Relaxed structures from a DFT study of interstitial H near the interface of SiO2 on the polar faces of 4H-SiC

They can include metastable forms and reference structures, such as a clean host or a free molecule. Learned potentials proposed many of the starting structures, and made any amorphous part.

A periodic cell (C182H17O126Si240, net moment 1 μB), relaxed in HSE06:
565
Lattice="10.6704 11.089 0 -11.524 11.089 0 -0.8096 0.6209 25.9901" pbc="T T T"
C 4.058 4.633 0.514
C 3.631 15.722 0.514
C 3.166 7.624 0.639
C 2.739 18.713 0.638
C 0.968 5.3 0.735
C -4.944 6.862 0.714
C 6.153 6.863 0.714
C -2.826 9.031 0.714
C 8.271 9.032 0.713
C -3.561 12.135 0.745
C 7.536 12.136 0.745
C -6.59 12.722 0.659
C 4.509 12.722 0.663
C 0.542 16.389 0.735
C 1.886 2.381 0.774
C -1.084 3.052 0.804
C -1.914 6.068 0.817
C 0.181 8.29 0.818
C -5.793 9.817 0.793
C 5.304 9.817 0.794
C -8.781 10.561 0.773
C 2.317 10.56 0.778
C -0.675 11.203 0.783
C 10.423 11.203 0.78
C 1.459 13.469 0.776
C -1.51 14.141 0.804
C -4.493 14.979 0.791
C 6.604 14.979 0.792
C -2.341 17.156 0.816
C -0.246 19.379 0.817
Si 2.75 5.851 1.182
Si -7.897 13.986 1.244
Si 3.2 13.986 1.246
Si 2.323 16.94 1.182
Si -6.224 8.086 1.342
Si 4.874 8.086 1.343
Si -4.065 10.327 1.283
Si 7.032 10.327 1.283
Si -5.79 16.218 1.304
Si 5.307 16.218 1.304
Si 0.606 3.579 1.399
Si -2.361 4.32 1.402
Si -0.227 6.585 1.448
Si -3.246 7.322 1.358
Si 1.893 8.818 1.357
Si -1.118 9.5 1.389
Si -7.064 11.043 1.373
Si 4.034 11.043 1.375
Si -10.066 11.751 1.394
Si 1.031 11.751 1.396
Si -4.928 13.265 1.363
Si 6.17 13.265 1.365
Si 0.179 14.668 1.399
Si -2.788 15.409 1.402
Si -0.654 17.673 1.447
Si -3.672 18.411 1.358
Si 1.466 19.908 1.355
Si -1.544 20.589 1.388
Si -1.893 12.454 1.512
Si 9.205 12.454 1.511
C 2.749 5.842 3.132
C 2.323 16.931 3.132
C -3.223 7.319 3.24
C -6.222 8.072 3.224
C 4.876 8.072 3.225
C 1.904 8.805 3.242
C -4.064 10.313 3.2
C 7.033 10.313 3.2
C -7.063 11.036 3.25
C -4.931 13.24 3.246
C 6.167 13.24 3.248
C -7.904 13.987 3.17
C 3.193 13.987 3.171
C -5.798 16.2 3.203
C 5.299 16.2 3.203
C -3.65 18.408 3.24
C 1.477 19.894 3.241
C 0.618 3.608 3.274
C -2.363 4.357 3.272
C -0.223 6.571 3.299
C -1.099 9.521 3.269
C 4.034 11.036 3.252
C -10.056 11.757 3.271
C 1.041 11.757 3.272
C -1.923 12.477 3.344
C 9.174 12.477 3.344
C 0.192 14.697 3.274
C -2.79 15.446 3.272
C -0.649 17.66 3.298
C -1.526 20.61 3.268
Si 2.341 4.125 3.828
Si 4.446 6.341 3.829
Si -4.507 8.572 3.84
Si 6.59 8.572 3.84
Si -6.216 14.476 3.849
Si 4.881 14.476 3.85
Si 1.914 15.214 3.828
Si 4.019 17.43 3.829
Si 0.21 1.895 3.929
Si -0.653 4.844 3.899
Si -3.662 5.595 3.859
Si 1.496 7.071 3.858
Si -1.518 7.804 3.894
Si -7.492 9.307 3.871
Si 3.605 9.307 3.872
Si 0.617 10.025 3.888
Si -2.373 10.75 3.906
Si 8.724 10.75 3.906
Si -5.354 11.518 3.868
Si 5.743 11.518 3.869
Si -8.34 12.268 3.863
Si 2.757 12.268 3.864
Si -0.217 12.984 3.93
Si -3.227 13.722 3.897
Si 7.87 13.722 3.898
Si -1.08 15.933 3.899
Si -4.088 16.684 3.859
Si 1.069 18.161 3.857
Si -1.944 18.893 3.894
Si 0.19 21.115 3.887
C 2.343 4.125 5.737
C -3.657 5.596 5.749
C 4.452 6.344 5.731
C -4.509 8.566 5.738
C 6.588 8.566 5.738
C -6.213 14.47 5.747
C 4.885 14.47 5.748
C 1.916 15.215 5.737
C -4.084 16.685 5.749
C 4.025 17.433 5.731
C 0.2 1.897 5.8
C -0.656 4.849 5.775
C 1.493 7.073 5.751
C -1.514 7.807 5.774
C -7.491 9.304 5.763
C 3.606 9.304 5.764
C 0.62 10.029 5.779
C -2.375 10.754 5.784
C 8.722 10.754 5.784
C -5.356 11.506 5.758
C 5.742 11.506 5.758
C -8.341 12.262 5.763
C 2.756 12.262 5.764
C -0.227 12.986 5.801
C -3.229 13.721 5.775
C 7.869 13.721 5.775
C -1.082 15.938 5.775
C 1.066 18.162 5.75
C -1.941 18.896 5.774
C 0.193 21.118 5.779
Si 0.64 3.629 6.383
Si -2.371 4.361 6.375
Si 2.762 5.844 6.385
Si -0.217 6.578 6.373
Si -3.234 7.328 6.364
Si -6.214 8.067 6.372
Si 4.884 8.067 6.372
Si 1.907 8.798 6.392
Si -1.088 9.531 6.402
Si -4.084 10.277 6.398
Si 7.014 10.277 6.398
Si -7.061 11.026 6.393
Si 4.036 11.026 6.393
Si -10.043 11.757 6.406
Si 1.054 11.757 6.406
Si -1.946 12.484 6.388
Si 9.151 12.484 6.388
Si -4.94 13.226 6.38
Si 6.158 13.226 6.38
Si -7.912 13.982 6.389
Si 3.185 13.982 6.389
Si 0.213 14.718 6.383
Si -2.798 15.45 6.375
Si -5.796 16.2 6.362
Si 5.301 16.2 6.362
Si 2.335 16.933 6.384
Si -0.643 17.667 6.372
Si -3.661 18.417 6.364
Si 1.48 19.887 6.391
Si -1.514 20.62 6.401
C -0.212 6.583 8.247
C -3.236 7.334 8.237
C -5.798 16.202 8.243
C 5.299 16.202 8.243
C -0.639 17.672 8.246
C -3.663 18.423 8.237
C 0.645 3.629 8.259
C -2.367 4.358 8.251
C 2.759 5.842 8.28
C -6.211 8.065 8.265
C 4.886 8.065 8.265
C -9.19 8.798 8.28
C 1.907 8.798 8.28
C -1.086 9.536 8.284
C -4.084 10.281 8.288
C 7.013 10.281 8.288
C -7.063 11.022 8.287
C 4.034 11.022 8.288
C -10.045 11.76 8.293
C 1.052 11.76 8.294
C -1.948 12.481 8.258
C 9.15 12.48 8.258
C -4.944 13.216 8.26
C 6.153 13.216 8.26
C -7.911 13.975 8.286
C 3.187 13.975 8.286
C 0.218 14.718 8.259
C -2.793 15.447 8.251
C 2.332 16.932 8.28
C -1.513 20.625 8.283
Si -1.057 3.106 8.848
Si -1.935 6.116 8.824
Si -1.483 14.195 8.848
Si -4.533 14.947 8.835
Si 6.564 14.948 8.835
Si -2.361 17.205 8.824
Si 1.053 5.347 8.911
Si -4.933 6.832 8.888
Si -7.908 7.567 8.916
Si 3.189 7.566 8.916
Si 0.198 8.301 8.901
Si -2.801 9.047 8.903
Si -5.789 9.785 8.922
Si 5.308 9.785 8.922
Si -8.765 10.523 8.916
Si 2.332 10.523 8.916
Si -11.761 11.267 8.908
Si -0.664 11.267 8.908
Si -3.65 12.008 8.916
Si 7.447 12.008 8.916
Si -6.642 12.741 8.94
Si 4.456 12.741 8.94
Si -9.614 13.491 8.925
Si 1.483 13.491 8.925
Si -7.49 15.698 8.917
Si 3.607 15.698 8.917
Si 0.626 16.436 8.911
Si -5.36 17.921 8.888
Si -0.228 19.39 8.901
Si -3.228 20.136 8.903
C -1.044 3.093 10.707
C -1.935 6.121 10.67
C -1.471 14.182 10.707
C -4.541 14.937 10.683
C 6.556 14.937 10.683
C -2.361 17.21 10.67
C 1.052 5.342 10.818
C -4.932 6.831 10.782
C -7.904 7.568 10.819
C 3.193 7.568 10.819
C 0.194 8.295 10.789
C -2.802 9.046 10.795
C -5.788 9.784 10.824
C 5.309 9.784 10.824
C -8.769 10.525 10.802
C 2.328 10.524 10.802
C -11.765 11.275 10.797
C -0.668 11.275 10.797
C -3.646 12.012 10.824
C 7.451 12.012 10.824
C -9.616 13.499 10.828
C 1.481 13.499 10.828
C -7.486 15.698 10.821
C 3.611 15.698 10.821
C 0.625 16.432 10.817
C -5.358 17.919 10.782
C -0.233 19.384 10.789
C -3.229 20.135 10.795
C -6.644 12.74 10.867
C 4.453 12.739 10.867
Si -2.365 4.355 11.088
Si -2.792 15.443 11.088
Si -5.326 5.093 11.385
Si -0.258 6.561 11.394
Si -3.215 7.299 11.385
Si -9.2 8.8 11.416
Si 1.897 8.799 11.416
Si -1.084 9.543 11.392
Si -4.078 10.281 11.438
Si 7.019 10.28 11.437
Si -10.052 11.765 11.405
Si 1.045 11.765 11.405
Si -4.919 13.254 11.448
Si 6.178 13.254 11.448
Si -5.753 16.182 11.385
Si -0.685 17.65 11.394
Si -3.642 18.388 11.384
Si -1.511 20.632 11.392
Si -1.51 1.426 11.451
Si 0.603 3.622 11.454
Si 2.764 5.843 11.451
Si -6.196 8.061 11.461
Si 4.901 8.06 11.461
Si -7.075 10.999 11.479
Si 4.022 10.998 11.479
Si -1.937 12.515 11.452
Si -7.923 13.991 11.498
Si 3.174 13.991 11.498
Si 0.177 14.711 11.454
Si 2.338 16.933 11.451
C -2.358 4.338 12.81
C -2.785 15.426 12.811
C -5.28 5.081 13.263
C -0.286 6.53 13.293
C -3.197 7.268 13.278
C -9.22 8.796 13.289
C 1.877 8.795 13.289
C -1.082 9.557 13.26
C -4.078 10.28 13.325
C 7.019 10.28 13.325
C -10.049 11.767 13.261
C 1.049 11.767 13.261
C -5.706 16.17 13.263
C -0.713 17.62 13.292
C -3.623 18.357 13.278
C -1.508 20.646 13.259
C -1.515 1.452 13.425
C 0.563 3.625 13.405
C 2.784 5.858 13.354
C -6.178 8.055 13.402
C 4.919 8.054 13.401
C -7.078 10.981 13.4
C 4.019 10.98 13.4
C -1.942 12.541 13.426
C -4.903 13.267 13.378
C 6.194 13.267 13.377
C 0.136 14.715 13.405
C 2.357 16.948 13.353
C -7.942 14.011 13.459
C 3.155 14.011 13.459
Si -0.905 4.792 13.839
Si -3.459 5.436 13.786
Si -1.502 7.813 13.84
Si -1.331 15.881 13.839
Si -3.886 16.525 13.786
Si -1.929 18.902 13.839
Si -2.742 2.881 13.868
Si -6.542 6.298 13.916
Si 4.554 6.297 13.916
Si 1.42 7.071 13.89
Si -10.48 10.046 13.879
Si 0.617 10.045 13.878
Si -2.369 10.774 13.925
Si 8.729 10.774 13.924
Si -3.169 13.97 13.869
Si 0.993 18.16 13.889
Si 0.223 1.873 13.988
Si 2.244 4.196 14.037
Si -4.433 8.526 13.955
Si 6.664 8.526 13.955
Si -7.542 9.216 14.029
Si 3.555 9.214 14.029
Si -5.355 11.519 13.963
Si 5.742 11.52 13.962
Si -8.364 12.236 13.958
Si 2.733 12.236 13.958
Si -0.203 12.962 13.988
Si -6.176 14.504 13.955
Si 4.921 14.504 13.955
Si 1.818 15.286 14.037
C -2.378 4.406 15.126
C -2.805 15.495 15.127
H 1.26 7.142 15.337
H 0.833 18.232 15.336
O -6.302 6.162 15.544
O 4.792 6.16 15.544
O -1.558 7.942 15.47
O -10.429 10.213 15.523
O 0.668 10.213 15.522
O -1.985 19.032 15.469
O 0.424 1.656 15.648
O -4.105 8.561 15.585
O 6.993 8.561 15.585
O -7.772 8.943 15.647
O 3.325 8.936 15.646
O -2.362 10.511 15.554
O 8.735 10.511 15.553
O -5.461 11.537 15.579
O 5.633 11.539 15.578
O -8.576 12.117 15.587
O 2.523 12.116 15.587
O -0.002 12.745 15.648
O -6.012 14.718 15.584
O 5.085 14.719 15.585
O 1.987 4.483 15.652
O 1.562 15.577 15.651
Si -2.61 9.001 16.119
Si -3.035 20.091 16.119
H -2.395 4.446 16.211
Si -9.999 11.632 16.213
Si 1.099 11.631 16.212
H -2.822 15.536 16.212
Si -6.343 16.001 16.511
Si 4.756 16.003 16.512
H -0.709 1.763 17.083
Si 2.396 5.132 17.087
O 2.442 6.746 17.08
Si 3.068 8.244 17.104
Si -8.024 8.251 17.106
Si -5.31 11.843 17.143
Si 5.784 11.843 17.142
H -1.134 12.857 17.082
Si 1.971 16.23 17.085
O 2.016 17.844 17.078
O -4.081 12.869 17.326
O 7.014 12.868 17.327
O -7.65 15.655 17.394
O 3.448 15.662 17.394
O -4.832 5.276 17.648
O -5.261 16.366 17.647
O -2.348 8.943 17.686
O -6.644 12.556 17.74
O 4.451 12.553 17.74
O -2.77 20.034 17.685
O -6.569 8.195 17.793
O 4.518 8.196 17.8
O -9.88 11.492 17.814
O 1.219 11.489 17.812
O -1.088 1.547 17.943
O -5.037 10.412 17.861
O 6.058 10.409 17.855
O -1.513 12.641 17.943
O 2.058 9.087 18.046
O -9.023 9.098 18.058
O 1.504 4.591 18.323
O 1.078 15.692 18.319
Si -2.923 13.249 18.385
Si 8.174 13.247 18.384
O -2.388 3.779 18.509
O -2.817 14.871 18.515
Si -5.526 9.076 18.638
Si 5.572 9.074 18.635
O -2.159 6.479 18.708
O -2.581 17.57 18.708
Si -2.713 7.988 18.931
Si -9.624 10.32 18.933
Si 1.472 10.313 18.925
Si -3.138 19.077 18.928
O -4.323 8.078 19.04
O -4.749 19.161 19.026
Si -6.98 13.31 19.137
Si 4.111 13.31 19.136
Si -5.23 5.039 19.242
Si -5.66 16.131 19.24
O -8.541 13.697 19.273
O 2.549 13.7 19.267
O -6.053 14.579 19.411
O 5.039 14.577 19.409
Si -2.412 5.073 19.484
Si -2.843 16.166 19.487
Si 1.879 3.714 19.647
Si 1.45 14.811 19.641
H -6.277 5.941 19.712
O 0.067 10.022 19.656
H -6.711 17.029 19.708
O -0.361 21.109 19.656
O -3.352 12.55 19.779
O 7.745 12.55 19.78
O -6.238 9.561 19.989
O 4.88 9.563 19.994
O -3.888 5.227 20.128
O 2.52 10.64 20.137
O -4.32 16.326 20.126
O 0.523 3.014 20.183
O -8.589 10.661 20.152
O 0.084 14.122 20.167
O -2.05 8.593 20.257
O -6.57 12.257 20.28
O 4.518 12.258 20.282
O -2.483 19.686 20.257
O -1.323 4.852 20.648
Si -7.043 10.77 20.666
Si 4.06 10.766 20.664
O -1.761 15.947 20.658
Si -1.008 9.688 20.814
Si -1.437 20.777 20.813
O 2.432 4.659 20.872
O 2.005 15.748 20.87
Si -0.518 3.6 21.289
O -1.857 10.973 21.309
O 9.244 10.976 21.31
Si -2.852 12.253 21.279
Si 8.245 12.253 21.28
Si -0.949 14.694 21.287
O -1.555 2.459 21.734
O -1.98 13.546 21.732
O 1.056 6.697 21.766
O 0.63 17.785 21.765
H 1.06 12.177 21.895
O -0.242 9.011 22.07
O -0.67 20.098 22.069
Si 1.655 5.245 22.175
O -6.581 10.688 22.218
O 4.515 10.687 22.217
O -4.175 12.028 22.206
O 6.92 12.027 22.205
Si 1.229 16.333 22.173
O 0.412 4.217 22.484
O -0.014 15.305 22.481
Si 0.197 7.634 22.766
Si -0.23 18.722 22.765
Si -5.474 11.531 23.064
Si 5.622 11.53 23.064
O -1.121 6.79 23.226
O -1.548 17.877 23.225
O 2.534 5.492 23.511
O 2.109 16.578 23.509
O -6.299 12.659 23.844
O 4.796 12.656 23.846
O 1.148 7.922 24.049
O 0.721 19.009 24.049
O -2.265 4.463 24.13
O -2.69 15.55 24.13
O -7.404 14.789 24.244
O 3.696 14.788 24.246
O -1.341 2.034 24.34
O -6.025 5.996 24.327
O -7.165 8.187 24.288
O -4.424 8.249 24.306
O 3.933 8.188 24.289
O -4.932 10.652 24.295
O 6.165 10.652 24.295
O -1.765 13.122 24.341
O -6.452 17.086 24.327
O -4.85 19.337 24.306
O -8.719 10.118 24.353
O 2.38 10.119 24.356
O -2.388 10.38 24.361
O -0.002 11.247 24.365
O -11.099 11.253 24.355
O -8.895 12.672 24.385
O 2.201 12.674 24.398
O -2.814 21.469 24.36
Si -1.504 5.877 24.494
Si -1.931 16.965 24.494
Si -7.846 16.263 24.617
Si 3.251 16.262 24.617
Si -5.783 7.517 24.839
Si 5.314 7.517 24.839
Si -8.66 8.564 24.78
Si 2.438 8.565 24.781
Si -3.786 9.677 24.85
Si 7.312 9.677 24.849
Si -7.442 13.293 24.765
Si 3.656 13.293 24.769
Si -9.599 11.325 24.922
Si 1.499 11.324 24.929
Si -1.467 11.63 24.912
Si 9.631 11.631 24.909
Si -2.3 3.123 25.072
Si -2.725 14.211 25.072
O -0.098 5.667 25.315
O -0.525 16.755 25.315
O -2.541 6.765 25.375
O -4.075 13.232 25.36
O 7.02 13.234 25.361
O -2.968 17.853 25.375
H 0.994 3.01 25.671
H -0.647 8.866 25.714
H -6.632 10.449 25.691
H 4.464 10.45 25.692
H 0.567 14.098 25.672
H -5.272 15.587 25.687
H 5.825 15.586 25.688
H -1.075 19.954 25.713
